Relaxed surfaces of Pt2NiPd2 (P4/mmm)

Miller indices refer to the conventional cell with roughly a = 2.7 Å, c = 19.0 Å. A slab's termination, or an adsorbate's site, needn't be the most stable one. Unless it was free, the lattice is the bulk crystal's, which may come from another functional.

A (001) slab (2 Ni, 4 Pd and 4 Pt atoms, net moment 4.8 μB), relaxed in r2SCAN with the first 4 atoms held:
10
Lattice="2.7423 0 0 0 2.7423 0 0 0 31.2857" pbc="T T F"
Pd 1.371 1.371 13.121
Pt 0 0 15.146
Ni 1.371 1.371 16.861
Pt 0 0 18.633
Pd 0 0 7.183
Pt 1.371 1.371 9.138
Pd 0 0 11.123
Ni 1.371 1.371 20.406
Pt 0 0 22.113
Pd 1.371 1.371 24.104

A (105) slab (10 Ni, 20 Pd and 20 Pt atoms, net moment 25.4 μB), relaxed in r2SCAN:
50
Lattice="2.7423 0 0 0 23.4365 0 0 0 23.543" pbc="T T F"
Pt 0 2.814 7.242
Pd 1.371 5.249 7.217
Pd 0 7.716 7.237
Ni 1.371 0.612 7.315
Pt 1.371 10.097 7.302
Pd 0 12.475 7.292
Pd 1.371 14.945 7.383
Pt 0 21.836 7.418
Pt 0 17.383 7.493
Ni 1.371 19.542 7.478
Pt 0 1.248 9.451
Pd 1.371 3.7 9.494
Pd 0 6.098 9.489
Pt 1.371 8.494 9.543
Ni 1.371 22.453 9.513
Pd 0 10.917 9.569
Pd 1.371 13.315 9.594
Ni 1.371 17.952 9.596
Pt 0 20.207 9.611
Pt 0 15.72 9.705
Pt 0 23.071 11.617
Pd 1.371 2.082 11.72
Pd 0 4.497 11.747
Ni 1.371 20.873 11.742
Pt 1.371 6.905 11.772
Pd 0 9.313 11.796
Pd 1.371 11.728 11.823
Ni 1.371 16.374 11.801
Pt 0 18.623 11.772
Pt 0 14.176 11.926
Pt 0 21.526 13.838
Pd 1.371 0.495 13.949
Pt 0 17.04 13.933
Ni 1.371 19.294 13.947
Pd 0 2.893 13.974
Pt 1.371 5.316 14
Pd 1.371 10.11 14.05
Ni 1.371 14.793 14.03
Pd 0 7.712 14.054
Pt 0 12.562 14.092
Pt 0 19.863 16.05
Pt 0 15.411 16.125
Ni 1.371 17.704 16.065
Pt 1.371 3.713 16.241
Ni 1.371 13.198 16.228
Pd 1.371 22.301 16.16
Pd 0 1.335 16.251
Pd 0 6.094 16.306
Pd 1.371 8.561 16.326
Pt 0 10.996 16.301

A (103) slab (10 Ni, 20 Pd and 20 Pt atoms, net moment 25 μB), relaxed in r2SCAN with the first 18 atoms held:
50
Lattice="2.7423 0 0 0 20.711 0 0 0 26.4866" pbc="T T F"
Pt 1.371 7.087 11.242
Pt 0 17.443 11.242
Pd 0 4.717 11.71
Ni 1.371 15.272 11.797
Pd 1.371 2.336 12.173
Pt 0 13.153 12.373
Pt 0 20.644 12.627
Pd 1.371 10.75 12.827
Ni 1.371 18.524 13.204
Pd 0 8.369 13.291
Pt 1.371 5.998 13.759
Pt 0 16.354 13.759
Pd 0 3.627 14.227
Ni 1.371 14.183 14.313
Pd 1.371 1.246 14.69
Pt 0 12.064 14.89
Pt 0 19.554 15.144
Pd 1.371 9.661 15.344
Pd 1.371 4.387 7.225
Pt 0 15.262 7.485
Pt 0 2.057 7.685
Pd 1.371 12.88 7.796
Pd 0 10.532 8.224
Ni 1.371 20.672 8.206
Pt 1.371 8.233 8.706
Pt 0 18.552 8.732
Pd 0 5.913 9.085
Ni 1.371 16.379 9.298
Pd 1.371 3.486 9.698
Pt 0 14.189 9.905
Pt 0 1.048 10.165
Pd 1.371 11.8 10.323
Ni 1.371 19.601 10.669
Pd 0 9.454 10.783
Ni 1.371 17.446 15.747
Pd 0 7.289 15.808
Pt 1.371 4.923 16.244
Pt 0 15.267 16.216
Pd 0 2.519 16.699
Ni 1.371 13.06 16.84
Pd 1.371 0.099 17.282
Pt 0 10.829 17.457
Pt 0 18.463 17.684
Pd 1.371 8.517 17.894
Ni 1.371 16.393 18.165
Pd 0 6.17 18.35
Pt 1.371 3.877 18.75
Pt 0 14.248 18.715
Ni 1.371 12.144 19.097
Pd 0 1.589 19.172
